Relaxed crystal structures

WMo3O12 (Pm), relaxed in r2SCAN:
{"group": "Pm", "cell": {"a": 3.879, "b": 3.687, "c": 14.509, "beta": 90.04}, "sites": [["W", "1a", 0.064, 0, 0.1005], ["Mo", "1b", 0.9331, 0.5, 0.8972], ["Mo", "1a", 0.4315, 0, 0.5998], ["Mo", "1b", 0.574, 0.5, 0.3977], ["O", "1a", 0.5013, 0, 0.4352], ["O", "1b", 0.5045, 0.5, 0.5633], ["O", "1a", 0.0053, 0, 0.9353], ["O", "1b", 1.0039, 0.5, 0.0639], ["O", "1a", 0.5227, 0, 0.0845], ["O", "1b", 0.4862, 0.5, 0.9132], ["O", "1a", 0.9847, 0, 0.5842], ["O", "1b", 0.021, 0.5, 0.4139], ["O", "1a", 0.0346, 0, 0.2164], ["O", "1b", 0.9716, 0.5, 0.783], ["O", "1a", 0.4718, 0, 0.7143], ["O", "1b", 0.5352, 0.5, 0.2834]]}

WMo3O12 (Cm), relaxed in r2SCAN:
{"group": "Cm", "cell": {"a": 7.76, "b": 7.372, "c": 7.446, "beta": 103.07}, "sites": [["W", "2a", 0.0746, 0, 0.2015], ["Mo", "2a", 0.0749, 0.5, 0.2045], ["Mo", "4b", 0.9179, 0.2503, 0.7975], ["O", "2a", 0.1076, 0, 0.4338], ["O", "2a", 0.1073, 0.5, 0.4332], ["O", "2a", 0.2951, 0, 0.1711], ["O", "2a", 0.2931, 0.5, 0.1719], ["O", "4b", 0.0253, 0.2499, 0.1298], ["O", "4b", 0.8875, 0.2481, 0.5689], ["O", "4b", 0.7015, 0.2503, 0.8298], ["O", "2a", 0.9706, 0, 0.8755], ["O", "2a", 0.9707, 0.5, 0.8707]]}

V2WO8 (Cm), relaxed in r2SCAN:
{"group": "Cm", "cell": {"a": 19.802, "b": 3.594, "c": 4.002, "beta": 90.94}, "sites": [["W", "2a", 0.1858, 0, 0.085], ["V", "2a", -0.0023, 0, 0.914], ["V", "2a", 0.82, 0, 0.9098], ["O", "2a", 0.1889, 0, 0.519], ["O", "2a", -0.0001, 0, 0.5189], ["O", "2a", 0.813, 0, 0.5111], ["O", "2a", 0.0986, 0, 0.0096], ["O", "2a", 0.9031, 0, -0.0121], ["O", "2a", 0.0017, 0.5, 0.0032], ["O", "2a", 0.2913, 0, 1.0023], ["O", "2a", 0.7083, 0, -0.0034]]}

WMo3O12 (Pm), relaxed in r2SCAN:
{"group": "Pm", "cell": {"a": 3.822, "b": 3.681, "c": 15.785, "beta": 96.3}, "sites": [["W", "1a", 0.1064, 0, 0.0952], ["Mo", "1b", 0.9185, 0.5, 0.9054], ["Mo", "1b", 0.8704, 0.5, 0.6377], ["Mo", "1b", 0.6963, 0.5, 0.3678], ["O", "1a", 0.1351, 0, 0.2017], ["O", "1a", 0.5681, 0, 0.0775], ["O", "1b", 0.0419, 0.5, 0.058], ["O", "1a", 0.9901, 0, 0.9383], ["O", "1b", 0.4671, 0.5, 0.9194], ["O", "1b", 0.9035, 0.5, 0.7982], ["O", "1a", 0.8167, 0, 0.664], ["O", "1b", 0.3341, 0.5, 0.659], ["O", "1b", 0.8025, 0.5, 0.5306], ["O", "1a", 0.7718, 0, 0.3944], ["O", "1b", 0.2492, 0.5, 0.3897], ["O", "1b", 0.6637, 0.5, 0.2612]]}

MoO3 (I4/m), no spin, relaxed in r2SCAN:
{"group": "I4/m", "cell": {"a": 10.736, "c": 3.68}, "sites": [["Mo", "8h", 0.1151, 0.2427, 0], ["O", "8h", 0.9654, 0.1841, 0], ["O", "8h", 0.3281, 0.2772, 0], ["O", "8h", 0.0949, 0.3965, 0]]}

V4WO13 (Pmm2), no spin, relaxed in r2SCAN:
{"group": "Pmm2", "cell": {"a": 15.191, "b": 3.617, "c": 4.226}, "sites": [["W", "1a", 0, 0, 0.92], ["V", "2e", 0.2354, 0, 0.105], ["V", "2f", 0.3871, 0.5, 0.8882], ["O", "1a", 0, 0, 0.5136], ["O", "1b", 0, 0.5, 0.025], ["O", "2e", 0.123, 0, -0.002], ["O", "2e", 0.2334, 0, 0.4779], ["O", "2e", 0.3629, 0, -0.0116], ["O", "2f", 0.2598, 0.5, 0.0055], ["O", "2f", 0.3888, 0.5, 0.5157], ["O", "1d", 0.5, 0.5, -0.004]]}

V4WO13 (Pmm2), relaxed in r2SCAN:
{"group": "Pmm2", "cell": {"a": 15.191, "b": 3.617, "c": 4.226}, "sites": [["W", "1a", 0, 0, 0.92], ["V", "2e", 0.2355, 0, 0.105], ["V", "2f", 0.3871, 0.5, 0.888], ["O", "1a", 0, 0, 0.5136], ["O", "1b", 0, 0.5, 0.0249], ["O", "2e", 0.123, 0, -0.002], ["O", "2e", 0.2335, 0, 0.4778], ["O", "2e", 0.3629, 0, -0.0118], ["O", "2f", 0.2598, 0.5, 0.0054], ["O", "2f", 0.3888, 0.5, 0.5154], ["O", "1d", 0.5, 0.5, -0.0042]]}

V4WO13 (Pmm2), relaxed in PBEsol:
{"group": "Pmm2", "cell": {"a": 15.23, "b": 3.623, "c": 4.146}, "sites": [["W", "1a", 0, 0, 0.925], ["V", "2e", 0.2357, 0, 0.1003], ["V", "2f", 0.387, 0.5, 0.8882], ["O", "1a", 0, 0, 0.5075], ["O", "1b", 0, 0.5, 0.0262], ["O", "2e", 0.123, 0, -0.0019], ["O", "2e", 0.234, 0, 0.4821], ["O", "2e", 0.363, 0, -0.0144], ["O", "2f", 0.2599, 0.5, 0.0034], ["O", "2f", 0.3884, 0.5, 0.5067], ["O", "1d", 0.5, 0.5, -0.0083]]}
